Relaxed surfaces of ClHgSe8Zn8OH (P21/m)

Miller indices refer to the conventional cell with roughly a = 4.0 Å, b = 4.0 Å, c = 52.9 Å, beta = 91.8°. A slab's termination, or an adsorbate's site, needn't be the most stable one. Unless it was free, the lattice is the bulk crystal's, which may come from another functional.

A (001) slab (2 Cl, 2 H, 2 Hg, 2 O, 16 Se and 16 Zn atoms), relaxed in r2SCAN+rVV10:
40
Lattice="3.9916 0 0 0 3.9996 0 0 0 64.9734" pbc="T T F"
Cl 0.987 1 6.824
Hg 2.982 1 8.394
Se 2.984 3 10.09
Zn 0.988 3 11.479
Se 0.988 1 12.888
Zn 2.984 1 14.297
Se 2.984 3 15.702
Zn 0.988 3 17.11
Se 0.987 1 18.516
Zn 2.983 1 19.924
Se 2.982 3 21.329
Zn 0.986 3 22.738
Se 0.985 1 24.143
Zn 2.981 1 25.552
Se 2.972 3 26.956
Zn 0.97 3 28.363
Se 1.043 1 29.764
Zn 3.106 1 31.211
H 1.657 3 31.678
O 2.614 3 31.808
O 3.782 1 33.165
H 0.748 1 33.295
Zn 3.291 3 33.762
Se 1.362 3 35.209
Zn 1.435 1 36.611
Se 3.424 1 38.017
Zn 3.415 3 39.422
Se 1.42 3 40.831
Zn 1.419 1 42.236
Se 3.415 1 43.644
Zn 3.414 3 45.049
Se 1.418 3 46.458
Zn 1.417 1 47.863
Se 3.413 1 49.271
Zn 3.413 3 50.677
Se 1.417 3 52.086
Zn 1.417 1 53.494
Se 3.413 1 54.883
Hg 3.415 3 56.58
Cl 1.419 3 58.149

A (001) slab (4 Cl, 4 H, 4 Hg, 4 O, 32 Se and 32 Zn atoms), relaxed in r2SCAN+rVV10 with the first 44 atoms held:
80
Lattice="3.9916 0 0 0 3.9996 0 0 0 117.9379" pbc="T T F"
H 1.683 3 31.636
O 2.63 3 31.795
O 3.766 1 33.179
H 0.722 1 33.338
Zn 3.27 3 33.753
Se 1.34 3 35.195
Zn 1.416 1 36.589
Se 3.404 1 37.985
Zn 3.394 3 39.378
Se 1.399 3 40.775
Zn 1.399 1 42.168
Se 3.395 1 43.565
Zn 3.395 3 44.958
Se 1.399 3 46.355
Zn 1.399 1 47.748
Se 3.395 1 49.145
Zn 3.395 3 50.538
Se 1.399 3 51.936
Zn 1.399 1 53.332
Se 3.395 1 54.716
Hg 3.398 3 56.379
Cl 1.402 3 57.903
Cl 3.409 1 60.035
Hg 1.413 1 61.559
Se 1.415 3 63.222
Zn 3.411 3 64.606
Se 3.411 1 66.002
Zn 1.415 1 67.4
Se 1.416 3 68.793
Zn 3.411 3 70.19
Se 3.411 1 71.583
Zn 1.415 1 72.98
Se 1.415 3 74.373
Zn 3.411 3 75.77
Se 3.411 1 77.163
Zn 1.416 1 78.56
Se 1.406 3 79.953
Zn 3.395 3 81.349
Se 3.47 1 82.743
Zn 1.54 1 84.185
H 0.097 3 84.6
O 1.044 3 84.759
O 2.18 1 86.143
H 3.127 1 86.302
Cl 0.996 1 6.824
Hg 2.991 1 8.393
Se 2.996 3 10.091
Zn 1 3 11.48
Se 1 1 12.889
Zn 2.996 1 14.298
Se 2.996 3 15.703
Zn 1 3 17.112
Se 1 1 18.517
Zn 2.996 1 19.925
Se 2.996 3 21.33
Zn 1 3 22.738
Se 1.001 1 24.143
Zn 2.997 1 25.551
Se 2.989 3 26.955
Zn 0.986 3 28.362
Se 1.061 1 29.764
Zn 3.125 1 31.214
Zn 1.685 3 86.724
Se 3.75 3 88.174
Zn 3.824 1 89.576
Se 1.821 1 90.983
Zn 1.813 3 92.387
Se 3.809 3 93.795
Zn 3.81 1 95.2
Se 1.815 1 96.608
Zn 1.815 3 98.013
Se 3.81 3 99.421
Zn 3.81 1 100.826
Se 1.815 1 102.235
Zn 1.815 3 103.64
Se 3.81 3 105.049
Zn 3.81 1 106.458
Se 1.814 1 107.847
Hg 1.819 3 109.545
Cl 3.814 3 111.114
